Relaxed crystal structures

HfMo2O8 (P-3m1), relaxed in HSE06:
{"group": "P-3m1", "cell": {"a": 5.841, "c": 6.542}, "sites": [["Hf", "1a", 0, 0, 0], ["Mo", "2d", "1/3", "2/3", 0.2721], ["O", "2d", "1/3", "2/3", 0.529], ["O", "6i", 0.1679, 0.3358, 0.1802]]}

HfW2O8 (P-3m1), relaxed in HSE06:
{"group": "P-3m1", "cell": {"a": 5.86, "c": 6.478}, "sites": [["Hf", "1a", 0, 0, 0], ["W", "2d", "1/3", "2/3", 0.2754], ["O", "2d", "1/3", "2/3", 0.5391], ["O", "6i", 0.1674, 0.3348, 0.1817]]}

HfAs2O7 (R-3), relaxed in HSE06:
{"group": "R-3", "cell": {"a": 5.477, "c": 20.103}, "sites": [["Hf", "3a", 0, 0, 0], ["As", "6c", 0, 0, 0.4152], ["O", "3b", 0, 0, 0.5], ["O", "18f", 0.2499, 0.3434, 0.0593]]}

HfTiO4 (P2/c), relaxed in HSE06:
{"group": "P2/c", "cell": {"a": 4.76, "b": 5.526, "c": 5.038, "beta": 92.99}, "sites": [["Ti", "2e", 0, 0.1734, 0.25], ["Hf", "2f", 0.5, 0.6954, 0.25], ["O", "4g", 0.2213, 0.1008, 0.9458], ["O", "4g", 0.2657, 0.3882, 0.4044]]}

Ga4HfO8 (C2/m), relaxed in HSE06:
{"group": "C2/m", "cell": {"a": 12.164, "b": 3.105, "c": 9.64, "beta": 122.98}, "sites": [["Hf", "2a", 0, 0, 0], ["Ga", "4i", 0.4663, 0, 0.2965], ["Ga", "4i", 0.7606, 0, 0.3668], ["O", "4i", 0.1744, 0, 0.2285], ["O", "4i", 0.4426, 0, 0.09], ["O", "4i", 0.8978, 0, 0.3198], ["O", "4i", 0.6457, 0, 0.4584]]}

Al4HfO8 (C2/m), relaxed in HSE06:
{"group": "C2/m", "cell": {"a": 11.646, "b": 3.014, "c": 9.399, "beta": 122.5}, "sites": [["Hf", "2a", 0, 0, 0], ["Al", "4i", 0.4648, 0, 0.2978], ["Al", "4i", 0.7632, 0, 0.3711], ["O", "4i", 0.1786, 0, 0.2345], ["O", "4i", 0.4383, 0, 0.0944], ["O", "4i", 0.9003, 0, 0.324], ["O", "4i", 0.6439, 0, 0.4556]]}

HfTi3O8 (P-4m2), relaxed in HSE06:
{"group": "P-4m2", "cell": {"a": 3.82, "c": 9.848}, "sites": [["Hf", "1a", 0, 0, 0], ["Ti", "2g", 0, 0.5, 0.2626], ["Ti", "1c", 0.5, 0.5, 0.5], ["O", "2e", 0, 0, 0.2203], ["O", "2f", 0.5, 0.5, 0.3013], ["O", "2g", 0, 0.5, 0.0612], ["O", "2g", 0, 0.5, 0.4605]]}

HfW2O8 (C2/m), relaxed in HSE06:
{"group": "C2/m", "cell": {"a": 9.676, "b": 5.981, "c": 6.586, "beta": 100.76}, "sites": [["Hf", "2a", 0, 0, 0], ["W", "4i", 0.3822, 0, 0.2895], ["O", "4i", 0.1986, 0, 0.1854], ["O", "4i", 0.3846, 0, 0.5575], ["O", "8j", 0.0656, 0.2449, 0.8185]]}

PbHfO3 (Pm-3m), relaxed in HSE06:
{"group": "Pm-3m", "cell": {"a": 4.132}, "sites": [["Pb", "1a", 0, 0, 0], ["Hf", "1b", 0.5, 0.5, 0.5], ["O", "3c", 0, 0.5, 0.5]]}
